Relaxed surfaces of TiS (P-6m2)

Miller indices refer to the conventional cell with roughly a = 3.3 Å, c = 3.2 Å. A slab's termination, or an adsorbate's site, needn't be the most stable one. Unless it was free, the lattice is the bulk crystal's, which may come from another functional.

A (10-11) slab (4 S and 4 Ti atoms), relaxed in r2SCAN with the first 4 atoms held:
8
Lattice="3.2658 0 0 1.6329 4.2795 0 0 0 21.4215" pbc="T T F"
S 1.633 0.599 6.048
Ti 3.266 2.311 6.582
S 1.633 2.992 8.223
Ti 1.633 0.541 8.576
S 3.266 1.141 10.327
Ti 1.633 2.982 10.771
Ti 3.266 1.142 12.655
S 3.266 3.574 12.67

A (10-11) slab (4 S and 4 Ti atoms), relaxed in r2SCAN with the first 4 atoms held:
8
Lattice="3.2658 0 0 1.6329 4.2795 0 0 0 21.4215" pbc="T T F"
Ti 3.266 1.088 6.26
S 3.266 3.528 6.284
Ti 1.633 2.952 8.223
S 3.266 1.123 8.576
Ti 1.633 0.541 10.396
S 1.633 2.971 10.689
Ti 3.266 2.312 12.35
S 1.633 0.597 12.898

A (10-11) slab with Cl added as an adsorbate (1 Cl, 12 S and 12 Ti atoms), relaxed in r2SCAN with the first 12 atoms held:
25
Lattice="4.8987 4.2795 0 -4.8987 4.2795 0 0 0 21.4215" pbc="T T F"
S -3.266 4.878 6.048
S 0 4.878 6.048
S 3.266 4.878 6.048
Ti 0 2.311 6.582
Ti -1.633 6.591 6.582
Ti 1.633 6.591 6.582
S -1.633 2.992 8.223
S 1.633 2.992 8.223
S 0 7.272 8.223
Ti -3.266 4.821 8.576
Ti 0 4.821 8.576
Ti 3.266 4.821 8.576
S -1.633 5.416 10.308
S -0.01 1.14 10.352
S 1.643 5.419 10.352
Ti 1.62 2.97 10.742
Ti 0.013 7.249 10.742
Ti -1.633 2.979 10.766
S 3.266 3.456 12.514
S -3.295 3.585 12.612
S 0.03 3.585 12.612
Ti -1.633 5.359 12.633
Ti -0.093 1.111 12.751
Ti 1.726 5.391 12.751
Cl -1.632 1.479 14.66

A (10-11) slab with Cl added as an adsorbate (1 Cl, 12 S and 12 Ti atoms), relaxed in r2SCAN with the first 12 atoms held:
25
Lattice="4.8987 4.2795 0 -4.8987 4.2795 0 0 0 21.4215" pbc="T T F"
S -3.266 4.878 6.048
S 0 4.878 6.048
S 3.266 4.878 6.048
Ti 0 2.311 6.582
Ti -1.633 6.591 6.582
Ti 1.633 6.591 6.582
S -1.633 2.992 8.223
S 1.633 2.992 8.223
S 0 7.272 8.223
Ti -3.266 4.821 8.576
Ti 0 4.821 8.576
Ti 3.266 4.821 8.576
S -0.001 1.144 10.319
S -1.632 5.425 10.322
S 1.632 5.406 10.358
Ti -1.638 2.974 10.75
Ti 1.634 2.975 10.779
Ti 0.005 7.253 10.754
Ti 0.008 1.103 12.649
S -0.026 3.526 12.614
S 3.288 3.533 12.63
S -3.264 3.579 12.552
Ti -1.637 5.384 12.654
Ti 1.627 5.393 12.82
Cl 1.512 5.549 15.074

A (10-11) slab with OH added as an adsorbate (1 H, 1 O, 12 S and 12 Ti atoms), relaxed in r2SCAN with the first 12 atoms held:
26
Lattice="4.8987 4.2795 0 -4.8987 4.2795 0 0 0 21.4215" pbc="T T F"
S -3.266 4.878 6.048
S 0 4.878 6.048
S 3.266 4.878 6.048
Ti 0 2.311 6.582
Ti -1.633 6.591 6.582
Ti 1.633 6.591 6.582
S -1.633 2.992 8.223
S 1.633 2.992 8.223
S 0 7.272 8.223
Ti -3.266 4.821 8.576
Ti 0 4.821 8.576
Ti 3.266 4.821 8.576
S 0 1.14 10.304
S -1.624 5.415 10.351
S 1.624 5.415 10.351
Ti -1.642 2.967 10.742
Ti 1.642 2.967 10.742
Ti 0 7.261 10.763
S 0 3.414 12.527
Ti 0 1.057 12.623
S -3.228 3.587 12.659
S 3.227 3.587 12.659
Ti -1.471 5.391 12.747
Ti 1.471 5.391 12.748
O 0 5.722 14.14
H 0.001 6.614 14.504

A (10-11) slab with OH added as an adsorbate (1 H, 1 O, 12 S and 12 Ti atoms), relaxed in r2SCAN with the first 12 atoms held:
26
Lattice="4.8987 4.2795 0 -4.8987 4.2795 0 0 0 21.4215" pbc="T T F"
S -3.266 4.878 6.048
S 0 4.878 6.048
S 3.266 4.878 6.048
Ti 0 2.311 6.582
Ti -1.633 6.591 6.582
Ti 1.633 6.591 6.582
S -1.633 2.992 8.223
S 1.633 2.992 8.223
S 0 7.272 8.223
Ti -3.266 4.821 8.576
Ti 0 4.821 8.576
Ti 3.266 4.821 8.576
S 0 1.146 10.32
S -1.632 5.426 10.32
S 1.633 5.405 10.353
Ti -1.642 2.978 10.751
Ti 1.633 2.978 10.783
Ti 0.009 7.257 10.751
Ti 0.045 1.113 12.648
S -0.032 3.542 12.636
S 3.298 3.542 12.635
S -3.266 3.564 12.553
Ti -1.679 5.393 12.65
Ti 1.633 5.396 12.843
O 1.635 5.472 14.677
H 1.642 4.772 15.334

A (10-11) slab (12 S and 12 Ti atoms), relaxed in HSE06+D4 with the first 12 atoms held:
24
Lattice="4.8987 4.2795 0 -4.8987 4.2795 0 0 0 21.4215" pbc="T T F"
S -3.266 4.878 6.048
S 0 4.878 6.048
S 3.266 4.878 6.048
Ti 0 2.311 6.582
Ti -1.633 6.591 6.582
Ti 1.633 6.591 6.582
S -1.633 2.992 8.223
S 1.633 2.992 8.223
S 0 7.272 8.223
Ti -3.266 4.821 8.576
Ti 0 4.821 8.576
Ti 3.266 4.821 8.576
S 0 1.161 10.272
S -1.633 5.441 10.272
S 1.633 5.441 10.272
Ti -1.633 3.012 10.73
Ti 1.633 3.012 10.73
Ti 0 7.291 10.73
Ti 0 1.232 12.578
S -3.266 3.658 12.553
S 0 3.658 12.553
S 3.266 3.658 12.553
Ti -1.633 5.512 12.578
Ti 1.633 5.512 12.578

A (10-11) slab with Cl added as an adsorbate (1 Cl, 12 S and 12 Ti atoms), relaxed in HSE06+D4 with the first 12 atoms held:
25
Lattice="4.8987 4.2795 0 -4.8987 4.2795 0 0 0 21.4215" pbc="T T F"
S -3.266 4.878 6.048
S 0 4.878 6.048
S 3.266 4.878 6.048
Ti 0 2.311 6.582
Ti -1.633 6.591 6.582
Ti 1.633 6.591 6.582
S -1.633 2.992 8.223
S 1.633 2.992 8.223
S 0 7.272 8.223
Ti -3.266 4.821 8.576
Ti 0 4.821 8.576
Ti 3.266 4.821 8.576
S -0.012 1.152 10.305
S -1.633 5.411 10.256
S 1.645 5.432 10.305
Ti -1.633 3.004 10.709
Ti 1.622 2.98 10.69
Ti 0.011 7.26 10.69
S 3.266 3.489 12.44
S -3.302 3.602 12.505
S 0.037 3.603 12.505
Ti -1.633 5.407 12.564
Ti -0.086 1.138 12.677
Ti 1.719 5.417 12.677
Cl -1.632 1.528 14.55

A (10-11) slab with OH added as an adsorbate (1 H, 1 O, 12 S and 12 Ti atoms), relaxed in HSE06+D4 with the first 12 atoms held:
26
Lattice="4.8987 4.2795 0 -4.8987 4.2795 0 0 0 21.4215" pbc="T T F"
S -3.266 4.878 6.048
S 0 4.878 6.048
S 3.266 4.878 6.048
Ti 0 2.311 6.582
Ti -1.633 6.591 6.582
Ti 1.633 6.591 6.582
S -1.633 2.992 8.223
S 1.633 2.992 8.223
S 0 7.272 8.223
Ti -3.266 4.821 8.576
Ti 0 4.821 8.576
Ti 3.266 4.821 8.576
S 0 1.136 10.255
S -1.623 5.427 10.305
S 1.623 5.427 10.305
Ti -1.641 2.978 10.687
Ti 1.641 2.978 10.687
Ti 0 7.286 10.709
S 0 3.443 12.433
S -3.218 3.614 12.542
S 3.218 3.614 12.543
Ti 0 1.104 12.56
Ti -1.463 5.424 12.678
Ti 1.462 5.425 12.678
O 0 5.741 14.061
H 0.001 6.624 14.439

A (11-22) slab (14 S and 14 Ti atoms), relaxed in r2SCAN:
28
Lattice="4.5804 0 0 0 5.6565 0 0 0 29.5844" pbc="T T F"
S 3.614 3.757 7.172
Ti 1.246 2.944 7.556
S 2.254 0.875 8.364
Ti 4.554 5.567 8.578
Ti 3.443 2.817 9.569
S 1.142 3.776 9.705
Ti 2.258 0.029 10.752
S 4.538 0.956 10.786
Ti 1.095 2.828 11.948
S 3.388 3.774 11.926
Ti 4.507 0.004 13.072
S 2.217 0.943 13.07
Ti 3.34 2.834 14.216
S 1.051 3.778 14.225
Ti 2.175 0.006 15.368
S 4.464 0.95 15.359
Ti 1.008 2.833 16.512
S 3.299 3.771 16.515
Ti 4.42 0 17.636
S 2.127 0.946 17.658
Ti 3.257 2.857 18.832
S 0.977 3.784 18.798
S 4.373 0.948 19.88
Ti 2.072 5.645 20.015
Ti 0.961 2.738 21.006
S 3.261 3.704 21.22
Ti 4.269 0.115 22.029
S 1.902 0.929 22.413
